Relaxed structures: P21/m ZrSe3(001) on Pnma CaMnO3(001)

2 cells of ZrSe3(001) on 1 of CaMnO3(001), with [100] along [100]; the film is strained by −1.5% and −2.5% in the plane and +2.0% along its normal. The learned potential PET-MAD placed the film on the substrate, for up to three pairs of terminations. DFT then relaxed up to 6 Å on each side of the interface, with the rest of the substrate held and the rest of the film rigid, and the same atoms of each slab alone.

The interface (18 Ca, 18 Mn, 54 O, 36 Se and 12 Zr atoms), relaxed in r2SCAN+rVV10:
138
Lattice="5.2808 0 0 0 7.4096 0 0 0 64.8" pbc="T T F"
O 1.49 0.098 6.839
O 1.49 3.605 6.839
Ca 2.618 5.559 7.408
O 5.051 5.556 7.382
Ca 2.661 1.854 7.702
Mn 0.128 3.765 7.931
Mn 0.128 7.349 7.93
O 5.01 1.853 8.026
O 3.71 3.954 8.846
O 3.711 7.16 8.846
O 1.038 3.953 9.487
O 1.036 7.162 9.487
O 2.523 1.852 10.06
Mn 2.628 3.712 10.439
Mn 2.628 7.403 10.438
Ca 0.145 1.852 10.474
Ca 5.034 5.558 10.477
O 2.716 5.558 10.821
O 4.136 0.265 11.559
O 4.136 3.439 11.559
O 1.516 0.255 11.992
O 1.517 3.449 11.993
O 0.052 5.557 12.735
Ca 2.849 1.852 13.048
Mn 0 0 13.086
Mn 0 3.705 13.086
Ca 2.431 5.557 13.125
O 5.229 1.852 13.438
O 3.751 3.966 14.185
O 3.751 7.148 14.185
O 1.11 3.966 14.61
O 1.11 7.148 14.61
O 2.588 1.852 15.356
Mn 2.64 0 15.708
Ca 0.209 1.852 15.747
Mn 2.64 3.705 15.708
Ca 5.072 5.557 15.669
O 2.692 5.557 16.06
O 4.17 0.262 16.807
O 4.17 3.443 16.807
O 1.53 0.262 17.231
O 1.53 3.443 17.231
O 0.052 5.557 17.978
Mn 0 0 18.33
Ca 2.849 1.852 18.291
Mn 0 3.705 18.33
Ca 2.431 5.557 18.368
O 5.229 1.852 18.682
O 3.751 3.966 19.428
O 3.751 7.148 19.428
O 1.11 3.966 19.853
O 1.11 7.148 19.853
O 2.588 1.852 20.6
Ca 5.072 5.557 20.913
Mn 2.64 0 20.951
Ca 0.209 1.852 20.99
Mn 2.64 3.705 20.951
O 2.692 5.557 21.303
O 4.17 0.262 22.05
O 4.17 3.443 22.05
O 1.53 0.262 22.474
O 1.53 3.443 22.474
O 0.052 5.557 23.221
Ca 2.849 1.852 23.535
Mn 0 0 23.573
Mn 0 3.705 23.573
Ca 2.431 5.557 23.612
O 5.229 1.852 23.925
O 3.755 3.959 24.65
O 3.755 7.154 24.65
O 1.123 3.962 25.107
O 1.123 7.151 25.107
O 2.598 1.851 25.865
Ca 5.104 5.556 26.145
Mn 2.626 0 26.202
Ca 0.269 1.852 26.217
Mn 2.626 3.703 26.202
O 2.735 5.556 26.53
O 4.262 0.21 27.162
O 4.263 3.493 27.161
O 1.607 0.192 27.757
O 1.608 3.509 27.756
O 0.109 5.555 28.605
Mn 5.089 0.019 28.717
Mn 5.088 3.683 28.717
Ca 2.522 5.555 28.822
O 0.051 1.851 29.045
Ca 2.691 1.85 28.997
O 3.726 3.807 29.77
O 3.728 7.302 29.77
Se 1.81 1.841 32.146
Se 1.771 5.546 32.094
Se 4.737 1.832 32.377
Se 4.706 5.537 32.405
Zr 0.698 3.69 33.905
Zr 0.698 7.389 33.904
Se 3.338 3.687 34.92
Se 3.338 7.391 34.92
Se 0.706 1.836 35.92
Se 0.708 5.541 35.922
Zr 3.344 1.835 36.928
Zr 3.344 5.539 36.928
Se 2.165 0.09 38.582
Se 4.503 3.583 38.616
Se 2.165 3.794 38.582
Se 4.503 7.287 38.616
Se 3.092 1.719 41.925
Se 0.757 1.945 41.885
Se 3.092 5.423 41.925
Se 0.757 5.65 41.885
Zr 1.911 3.682 43.58
Zr 1.911 7.387 43.58
Se 4.552 3.687 44.574
Se 4.552 7.392 44.574
Se 1.907 1.832 45.587
Se 1.907 5.537 45.587
Zr 4.547 1.835 46.584
Zr 4.547 5.539 46.584
Se 3.368 0.09 48.239
Se 3.368 3.794 48.239
Se 0.425 3.583 48.273
Se 0.425 7.287 48.273
Se 1.959 1.945 51.541
Se 1.959 5.65 51.541
Se 4.295 1.719 51.582
Se 4.295 5.423 51.582
Zr 3.114 3.682 53.237
Zr 3.114 7.387 53.237
Se 0.475 3.686 54.242
Se 0.475 7.39 54.242
Se 3.113 1.831 55.231
Se 3.113 5.535 55.231
Zr 0.474 1.832 56.251
Zr 0.474 5.537 56.251
Se 1.649 3.695 57.898
Se 4.584 3.676 57.902
Se 1.649 7.4 57.898
Se 4.584 7.38 57.902

The slab of Pnma CaMnO3(001) alone (18 Ca, 18 Mn and 54 O atoms), relaxed in r2SCAN+rVV10:
90
Lattice="5.2808 0 0 0 7.4096 0 0 0 36" pbc="T T F"
O 1.49 0.098 6.51
O 1.49 3.605 6.51
Ca 2.618 5.559 7.079
O 5.051 5.556 7.053
Ca 2.661 1.854 7.373
Mn 0.128 3.765 7.602
Mn 0.128 7.349 7.601
O 5.01 1.853 7.698
O 3.71 3.954 8.517
O 3.711 7.16 8.518
O 1.038 3.953 9.158
O 1.036 7.162 9.158
O 2.523 1.852 9.731
Ca 0.145 1.852 10.145
Mn 2.628 3.712 10.11
Ca 5.034 5.558 10.148
Mn 2.628 7.403 10.11
O 2.716 5.558 10.492
O 4.136 0.265 11.231
O 4.136 3.439 11.231
O 1.516 0.255 11.664
O 1.517 3.449 11.664
O 0.052 5.557 12.406
Ca 2.849 1.852 12.719
Mn 0 0 12.758
Mn 0 3.705 12.758
Ca 2.431 5.557 12.796
O 5.229 1.852 13.11
O 3.751 3.966 13.856
O 3.751 7.148 13.856
O 1.11 3.966 14.281
O 1.11 7.148 14.281
O 2.588 1.852 15.027
Ca 5.072 5.557 15.341
Mn 2.64 0 15.379
Ca 0.209 1.852 15.418
Mn 2.64 3.705 15.379
O 2.692 5.557 15.731
O 4.17 0.262 16.478
O 4.17 3.443 16.478
O 1.53 0.262 16.902
O 1.53 3.443 16.902
O 0.052 5.557 17.649
Mn 0 0 18.001
Ca 2.849 1.852 17.962
Mn 0 3.705 18.001
Ca 2.431 5.557 18.04
O 5.229 1.852 18.353
O 3.751 3.966 19.099
O 3.751 7.148 19.099
O 1.11 3.966 19.524
O 1.11 7.148 19.524
O 2.588 1.852 20.271
Mn 2.64 0 20.623
Mn 2.64 3.705 20.623
Ca 5.072 5.557 20.584
Ca 0.209 1.852 20.661
O 2.692 5.557 20.975
O 4.17 0.262 21.721
O 4.17 3.443 21.721
O 1.53 0.262 22.146
O 1.53 3.443 22.146
O 0.052 5.557 22.892
Mn 0 0 23.244
Ca 2.849 1.852 23.206
Mn 0 3.705 23.244
Ca 2.431 5.557 23.283
O 5.229 1.852 23.596
O 3.755 3.958 24.323
O 3.757 7.155 24.323
O 1.125 3.965 24.774
O 1.125 7.148 24.776
O 2.597 1.849 25.533
Ca 5.113 5.556 25.828
Mn 2.627 0.001 25.872
Ca 0.27 1.852 25.886
Mn 2.627 3.702 25.873
O 2.747 5.558 26.204
O 4.261 0.22 26.842
O 4.263 3.483 26.841
O 1.602 0.187 27.423
O 1.608 3.513 27.416
O 0.109 5.552 28.296
Mn 5.078 0.024 28.401
Mn 5.072 3.679 28.404
Ca 2.526 5.555 28.484
O 0.083 1.855 28.745
Ca 2.677 1.851 28.654
O 3.699 3.798 29.436
O 3.707 7.313 29.434

The strained slab of P21/m ZrSe3(001) alone (36 Se and 12 Zr atoms), relaxed in r2SCAN+rVV10:
48
Lattice="5.2808 0 0 0 7.4096 0 0 0 40.32" pbc="T T F"
Se 4.831 1.834 7.339
Se 1.901 5.533 7.343
Se 1.909 1.828 7.354
Se 4.823 5.539 7.35
Zr 0.724 3.683 8.996
Zr 0.724 7.388 8.996
Se 3.365 3.683 10.003
Se 3.365 7.388 10.003
Se 0.723 1.831 11.006
Se 0.724 5.536 11.006
Zr 3.365 1.831 12.007
Zr 3.365 5.536 12.007
Se 2.186 0.086 13.662
Se 4.523 3.579 13.696
Se 2.186 3.791 13.662
Se 4.523 7.284 13.696
Se 3.113 1.715 17.005
Se 0.777 1.941 16.965
Se 3.113 5.42 17.005
Se 0.777 5.646 16.965
Zr 1.931 3.679 18.66
Zr 1.931 7.384 18.66
Se 4.572 3.684 19.654
Se 4.572 7.388 19.654
Se 1.927 1.828 20.667
Se 1.927 5.533 20.667
Zr 4.567 1.831 21.664
Zr 4.567 5.536 21.664
Se 3.388 0.086 23.318
Se 3.388 3.791 23.318
Se 0.445 3.579 23.353
Se 0.445 7.284 23.353
Se 1.98 1.941 26.621
Se 1.98 5.646 26.621
Se 4.315 1.715 26.661
Se 4.315 5.42 26.661
Zr 3.134 3.679 28.317
Zr 3.134 7.384 28.317
Se 0.495 3.682 29.322
Se 0.495 7.387 29.322
Se 3.134 1.827 30.311
Se 3.134 5.532 30.311
Zr 0.494 1.828 31.331
Zr 0.494 5.533 31.331
Se 1.669 3.691 32.978
Se 4.604 3.672 32.981
Se 1.669 7.396 32.978
Se 4.604 7.377 32.981
